Relaxed crystal structures

La2CuSn6 (Amm2), relaxed in r2SCAN:
{"group": "Amm2", "cell": {"a": 4.557, "b": 4.494, "c": 23.84}, "sites": [["La", "2a", 0, 0, 0], ["La", "2a", 0, 0, 0.3346], ["Cu", "2b", 0.5, 0, 0.5548], ["Sn", "2a", 0, 0, 0.6102], ["Sn", "2a", 0, 0, 0.7301], ["Sn", "2b", 0.5, 0, 0.1107], ["Sn", "2b", 0.5, 0, 0.2311], ["Sn", "2b", 0.5, 0, 0.4493], ["Sn", "2b", 0.5, 0, 0.8739]]}
